Relaxed structures from a DFT study of interstitial H in amorphous In-Zn oxide (In:Zn = 2:1)

They can include metastable forms and reference structures, such as a clean host or a free molecule. Learned potentials proposed many of the starting structures, and made any amorphous part.

A periodic cell (HIn48O96Zn24, charge -1), relaxed in r2SCAN:
169
Lattice="13.0828 0 0 0 13.0828 0 0 0 13.0828" pbc="T T T"
In 8.306 7.696 0.019
Zn 9.694 3.708 0.174
O 4.96 11.391 0.261
O 10.526 1.899 0.417
O 6.045 7.994 0.425
O 5.484 1.202 0.622
O 0.091 7.851 0.587
O 0.364 2.893 0.67
O 8.204 12.97 0.831
O 11.025 4.99 0.907
O 3.138 9.031 0.875
O 8.166 9.684 0.938
O 3.053 3.21 0.951
O 0.502 11.006 1.02
O 2.336 0.04 1.125
O 10.752 10.778 1.148
O 8.111 2.988 1.181
O 10.34 7.83 1.159
In 6.139 10.014 1.16
O 5.372 5.32 1.298
Zn 4.265 12.935 1.389
O 8.011 6.312 1.652
Zn 1.869 1.844 1.825
O 1.175 5.351 1.857
In 7.076 1.139 2.024
In 3.336 5.121 2.037
In 7.07 4.396 2.225
Zn 10.144 1.601 2.3
In 12.672 3.99 2.303
Zn 1.999 11.57 2.315
Zn 0.288 7.094 2.371
In 5.81 7.188 2.397
In 12.109 11.547 2.436
In 10.054 6.159 2.471
In 9.743 9.441 2.455
O 3.805 7.009 3.001
In 2.896 8.875 3
O 5.435 12.833 3.014
O 10.998 3.131 3.07
O 6.016 9.242 3.106
O 11.17 0.118 3.284
O 0.725 2.424 3.419
O 6.297 2.668 3.443
O 12.055 5.96 3.431
O 8.638 1.123 3.616
O 0.95 8.42 3.597
O 8.653 10.852 3.633
O 2.996 1.194 3.722
O 3.581 4.004 3.779
O 9 4.862 3.849
O 0.613 11.97 3.756
O 6.318 5.727 3.864
O 11.379 9.962 3.887
O 9.266 7.875 3.951
Zn 4.847 1.396 4.104
H 2.703 0.38 4.164
In 4.433 11.28 4.166
In 12.866 0.84 4.431
Zn 0.199 9.954 4.488
In 9.549 12.474 4.522
Zn 2.236 2.97 4.722
In 8.004 6.41 4.835
In 7.339 9.747 4.77
In 10.378 3.667 4.929
O 3.59 9.335 5.016
In 4.932 4.705 5.072
In 7.493 2.094 5.161
In 12.985 6.083 5.313
Zn 10.508 8.829 5.29
O 11.509 1.981 5.636
O 5.94 10.992 5.626
O 6.696 7.935 5.749
O 3.195 12.079 5.678
O 5.807 1.118 5.833
O 1.147 4.287 5.769
O 6.391 3.823 6.238
In 4.622 7.943 6.198
O 11.57 4.752 6.274
O 11.605 7.637 6.328
O 10.873 12.223 6.286
O 8.347 12.976 6.266
O 0.618 0.685 6.409
O 3.306 2.374 6.363
O 9.024 2.825 6.378
O 8.921 9.572 6.351
O 0.51 10.304 6.361
O 4.105 5.981 6.454
O 1.262 6.993 6.537
In 2.616 10.336 6.741
O 8.634 6.054 6.751
In 12.903 3.037 6.928
In 2.644 0.49 7.033
Zn 12.727 12.028 6.986
In 6.26 12.5 7.019
In 10.181 1.101 7.164
Zn 0.118 8.45 7.2
In 5.112 2.48 7.539
In 2.288 5.369 7.455
In 8.064 8.015 7.539
In 9.268 11.306 7.614
In 10.799 6.113 7.735
In 7.941 4.245 7.75
O 3.703 8.881 7.766
O 4.65 0.362 8.146
O 11.643 2.04 8.403
O 2.449 11.603 8.423
O 0.993 3.873 8.498
O 6.934 2.594 8.642
O 3.92 3.944 8.598
O 7.277 11.468 8.573
O 6.452 8.378 8.732
O 9.859 4.446 8.758
O 9.678 13.028 8.846
O 9.489 7.296 8.895
O 0.785 8.969 8.888
O 12.42 6.148 9.032
O 12.659 12.202 8.962
O 1.989 1.082 9.114
O 10.207 10.159 9.07
Zn 2.444 2.893 9.373
O 2.549 6.372 9.408
In 13.034 1.103 9.748
O 7.321 5.219 9.656
In 3.698 8.225 9.721
In 1.04 10.775 9.815
Zn 10.567 3.053 9.902
In 3.532 12.793 9.877
Zn 12.934 4.55 9.986
Zn 6.789 7.008 10.139
In 6.696 10.041 10.115
In 0.636 7.352 10.207
Zn 8.237 12.896 10.156
In 11.069 11.595 10.349
In 4.017 5.019 10.4
Zn 9.175 5.442 10.369
In 10.028 8.502 10.454
O 4.658 9.948 10.547
In 7.133 3.175 10.661
O 12.258 2.937 10.814
O 4.963 6.835 10.843
O 7.805 8.425 11.117
O 2.687 3.527 11.22
O 4.548 0.779 11.251
O 7.495 1.231 11.307
O 9.189 3.571 11.312
O 12.003 8.089 11.26
O 2.206 8.607 11.26
O 2.384 11.662 11.298
O 12.799 10.913 11.399
O 7.288 11.536 11.46
O 9.876 12.759 11.547
O 5.442 3.928 11.585
O 0.061 0.56 11.722
O 0.282 5.618 11.655
O 9.686 6.606 11.793
O 10.233 9.995 11.842
Zn 6.123 13.036 12.168
In 3.501 10.2 12.281
In 4.254 2.454 12.488
Zn 9.012 1.162 12.551
Zn 12.216 1.967 12.595
In 11.664 6.537 12.687
Zn 1.007 12.305 12.654
In 1.552 4.381 12.821
Zn 4.933 6.49 12.791
In 12.146 9.633 12.893
In 9.006 11.324 12.884
O 3.021 6.016 12.994
Zn 1.991 7.682 13.053

A periodic cell (HIn48O96Zn24, charge -1), relaxed in HSE06:
169
Lattice="13.0828 0 0 0 13.0828 0 0 0 13.0828" pbc="T T T"
In 8.312 7.692 0.029
Zn 9.694 3.709 0.175
O 4.975 11.359 0.272
O 10.533 1.905 0.411
O 6.049 7.978 0.431
O 5.497 1.206 0.608
O 0.061 7.862 0.598
O 0.375 2.925 0.66
O 8.202 12.966 0.818
O 3.067 3.225 0.937
O 11.025 5.005 0.915
O 3.101 9.079 0.879
O 8.16 9.684 0.93
O 0.459 11.039 1.012
O 2.356 0.043 1.114
O 8.123 2.988 1.205
O 10.309 7.822 1.177
In 6.139 9.985 1.171
O 10.737 10.764 1.156
O 5.375 5.305 1.304
Zn 4.29 12.924 1.374
O 8.009 6.293 1.651
Zn 1.888 1.853 1.815
O 1.18 5.351 1.879
In 7.08 1.133 2.016
In 3.34 5.134 2.046
In 7.06 4.387 2.216
Zn 10.15 1.616 2.305
In 12.684 3.993 2.302
Zn 1.964 11.589 2.295
Zn 0.297 7.108 2.389
In 5.844 7.164 2.393
In 12.081 11.54 2.444
In 10.056 6.155 2.478
In 9.732 9.435 2.457
O 3.84 7.022 2.973
In 2.951 8.883 3.015
O 5.446 12.841 3.013
O 11.022 3.137 3.085
O 6.077 9.193 3.097
O 11.159 0.112 3.296
O 0.726 2.409 3.411
O 6.311 2.665 3.433
O 12.066 5.97 3.443
O 8.629 1.117 3.618
O 0.999 8.467 3.555
O 3.019 1.223 3.697
O 8.672 10.831 3.663
O 0.59 11.978 3.742
O 3.585 4.054 3.801
O 9.037 4.884 3.874
O 6.345 5.719 3.871
O 11.394 9.941 3.874
O 9.267 7.869 3.952
H 2.7 0.42 4.128
Zn 4.869 1.382 4.108
In 4.405 11.293 4.16
In 12.857 0.845 4.426
Zn 0.219 9.964 4.478
In 9.533 12.476 4.524
Zn 2.245 2.985 4.717
In 8.017 6.417 4.841
In 7.33 9.75 4.779
In 10.383 3.662 4.936
In 7.489 2.11 5.146
In 4.941 4.745 5.082
O 3.609 9.317 5.056
In 12.957 6.057 5.331
Zn 10.505 8.825 5.286
O 11.516 1.986 5.642
O 5.936 11.011 5.595
O 3.208 12.074 5.7
O 5.832 1.122 5.844
O 1.127 4.273 5.777
O 6.7 7.94 5.762
O 6.38 3.827 6.234
In 4.644 7.958 6.249
O 11.554 4.745 6.291
O 11.593 7.626 6.338
O 10.867 12.226 6.284
O 8.347 12.943 6.265
O 0.62 0.666 6.388
O 3.313 2.35 6.353
O 9.018 2.81 6.362
O 8.917 9.572 6.36
O 0.534 10.293 6.36
O 4.096 6.002 6.457
O 1.235 6.967 6.531
O 8.616 6.058 6.759
In 2.632 10.337 6.753
In 12.893 3.041 6.935
In 2.637 0.491 7.022
Zn 12.727 12.021 6.981
In 6.253 12.492 7.009
In 10.186 1.09 7.152
Zn 0.123 8.445 7.196
In 5.111 2.472 7.525
In 2.277 5.38 7.452
In 8.084 8.018 7.541
In 9.253 11.313 7.614
In 7.935 4.249 7.746
In 10.802 6.114 7.753
O 3.698 8.882 7.802
O 4.641 0.363 8.142
O 11.647 2.025 8.39
O 2.444 11.604 8.431
O 0.988 3.885 8.486
O 6.92 2.621 8.634
O 3.916 3.927 8.581
O 7.256 11.461 8.559
O 9.849 4.448 8.749
O 6.483 8.384 8.728
O 9.665 13.037 8.824
O 9.503 7.307 8.895
O 0.755 8.967 8.902
O 12.648 12.192 8.967
O 1.966 1.093 9.104
O 12.411 6.148 9.052
O 10.16 10.171 9.09
Zn 2.425 2.905 9.373
O 2.548 6.358 9.401
In 13.017 1.09 9.742
O 7.323 5.224 9.653
In 3.677 8.199 9.745
In 1.036 10.772 9.808
Zn 10.562 3.056 9.889
In 3.499 12.825 9.869
Zn 12.956 4.554 10.001
Zn 6.778 7.014 10.137
In 6.697 10.034 10.113
Zn 8.24 12.885 10.149
In 0.615 7.358 10.216
In 4.038 4.996 10.364
Zn 9.167 5.442 10.373
In 11.067 11.573 10.35
In 10.017 8.5 10.467
In 7.143 3.173 10.647
O 4.68 9.872 10.585
O 12.252 2.932 10.79
O 4.952 6.801 10.838
O 7.806 8.421 11.127
O 2.693 3.554 11.218
O 4.519 0.769 11.261
O 7.508 1.237 11.29
O 9.181 3.577 11.307
O 11.988 8.086 11.271
O 2.193 8.588 11.259
O 2.392 11.642 11.282
O 12.795 10.899 11.384
O 7.287 11.533 11.441
O 9.873 12.733 11.534
O 5.444 3.897 11.554
O 0.055 0.562 11.708
O 0.282 5.627 11.672
O 9.685 6.609 11.802
O 10.234 9.99 11.85
Zn 6.134 13.052 12.149
In 3.514 10.2 12.278
Zn 9.027 1.141 12.545
In 4.261 2.456 12.484
Zn 12.234 1.988 12.585
Zn 1.009 12.307 12.636
In 11.659 6.546 12.697
In 1.572 4.407 12.828
Zn 4.914 6.494 12.798
In 12.14 9.645 12.893
In 8.996 11.314 12.876
O 3.01 6.04 13.041
Zn 1.974 7.71 13.071

A periodic cell (In48O96Zn24), relaxed in r2SCAN:
168
Lattice="13.0828 0 0 0 13.0828 0 0 0 13.0828" pbc="T T T"
O 2.994 6.098 0.037
Zn 9.631 3.746 0.111
Zn 1.912 7.745 0.196
O 10.58 2.008 0.378
O 6.012 8.03 0.396
O 4.795 11.385 0.406
O 5.493 1.146 0.608
O 0.32 3.056 0.626
O 13.072 7.823 0.646
O 3.055 3.243 0.885
O 10.939 5.025 0.92
O 0.416 10.89 0.853
O 8.526 0.02 0.953
O 8.107 9.768 0.989
O 8.138 2.957 1.142
O 10.246 7.886 1.083
O 2.151 0.108 1.155
O 5.36 5.284 1.242
O 3.109 8.971 1.216
O 10.735 10.813 1.165
Zn 4.116 13.003 1.311
Zn 1.697 1.944 1.489
O 7.966 6.323 1.606
In 6.213 10.42 1.56
In 7.088 1.005 2.039
In 3.364 5.07 2.026
O 1.202 5.365 1.982
In 7.055 4.346 2.133
Zn 10.171 1.512 2.214
In 12.53 4.193 2.167
In 5.921 7.167 2.322
In 9.983 6.272 2.437
Zn 0.283 7.175 2.433
In 9.745 9.481 2.447
In 12.257 11.482 2.381
O 6.22 12.165 2.811
O 11.147 0.014 3.206
O 11.416 2.836 3.202
O 6.014 9.107 3.177
Zn 2.062 12.937 3.245
O 3.877 0.463 3.255
O 6.269 2.593 3.301
O 3.99 6.714 3.284
In 3.084 8.593 3.299
O 11.999 6.015 3.405
O 1.22 1.832 3.474
O 8.7 1.195 3.67
O 1.052 8.383 3.707
O 3.645 3.897 3.821
O 9.091 4.809 3.758
O 6.437 5.652 3.8
O 11.453 9.88 3.837
O 8.692 10.772 3.753
O 9.311 7.833 3.916
O 0.548 11.987 3.893
Zn 4.483 2.103 4.081
In 12.654 0.913 4.415
Zn 0.225 9.929 4.521
In 4.979 12.246 4.514
In 9.527 12.482 4.507
Zn 2.083 3.058 4.739
In 8.069 6.37 4.796
In 7.242 9.762 4.814
In 10.356 3.592 4.861
In 4.824 5.141 4.996
In 7.373 2.145 5.073
O 3.694 9.221 5.168
In 12.899 6.109 5.316
Zn 10.509 8.844 5.262
O 5.816 0.892 5.644
O 3.145 12.079 5.56
O 11.388 1.959 5.713
O 6.747 7.882 5.743
O 1.067 4.294 5.755
O 5.986 11.016 5.898
O 3.392 2.189 6.004
O 6.199 3.825 6.109
O 11.515 4.726 6.237
O 10.864 12.222 6.246
O 8.913 2.826 6.312
O 8.915 9.545 6.347
O 0.556 0.792 6.396
O 11.572 7.647 6.353
O 0.519 10.301 6.397
O 8.357 12.929 6.358
O 4.099 6.14 6.6
O 1.179 6.988 6.555
In 4.84 8.104 6.615
O 8.636 6.017 6.719
In 2.653 10.344 6.658
Zn 12.714 12.058 6.933
In 2.573 0.455 6.965
In 12.824 3.026 6.961
In 10.08 1.086 7.192
Zn 0.099 8.467 7.265
In 6.375 12.601 7.255
In 5.017 2.521 7.42
In 2.23 5.46 7.503
In 8.086 7.991 7.521
In 9.298 11.255 7.588
In 7.874 4.227 7.661
In 10.766 6.083 7.723
O 3.607 9.001 7.946
O 4.616 0.442 8.113
O 11.563 2.027 8.424
O 2.43 11.67 8.351
O 6.859 2.559 8.528
O 0.922 3.929 8.481
O 3.79 3.922 8.48
O 6.343 8.354 8.569
O 9.792 4.429 8.722
O 7.313 11.466 8.755
O 9.441 7.25 8.907
O 12.644 12.236 8.903
O 9.681 12.958 8.86
O 1.952 1.132 9.048
O 0.819 8.952 8.963
O 10.258 10.097 9.008
O 12.353 6.194 9.064
Zn 2.324 2.939 9.412
O 2.497 6.376 9.475
O 7.235 5.205 9.554
In 12.996 1.091 9.743
In 1.02 10.827 9.775
Zn 10.534 3.07 9.883
In 3.57 8.252 9.864
In 3.443 12.836 9.869
Zn 12.857 4.588 9.988
Zn 6.708 7.011 10.031
In 6.612 10.05 10.226
Zn 8.234 12.836 10.205
In 4.077 4.994 10.281
Zn 9.093 5.477 10.311
In 0.581 7.368 10.291
In 11.012 11.599 10.281
In 9.985 8.507 10.436
In 7.132 3.136 10.558
O 4.625 9.87 10.726
O 12.239 2.951 10.786
O 4.926 6.813 10.816
O 7.737 8.425 11.003
O 4.501 0.8 11.23
O 2.703 3.602 11.199
O 7.49 1.227 11.289
O 9.144 3.595 11.262
O 11.945 8.131 11.282
O 12.722 10.954 11.292
O 2.387 11.608 11.297
O 5.454 3.891 11.484
O 2.167 8.591 11.473
O 9.874 12.784 11.536
O 7.228 11.556 11.598
O 0.225 0.646 11.73
O 0.197 5.65 11.678
O 9.589 6.63 11.773
O 10.139 10.019 11.812
Zn 6.057 13.05 12.119
Zn 9.044 1.223 12.519
Zn 12.24 1.984 12.545
In 4.293 2.478 12.464
In 3.444 10.152 12.484
In 11.554 6.606 12.698
Zn 1.021 12.289 12.707
In 1.581 4.507 12.766
Zn 4.888 6.58 12.78
In 12.094 9.696 12.841
In 9.028 11.38 12.939
In 8.18 7.804 13.066
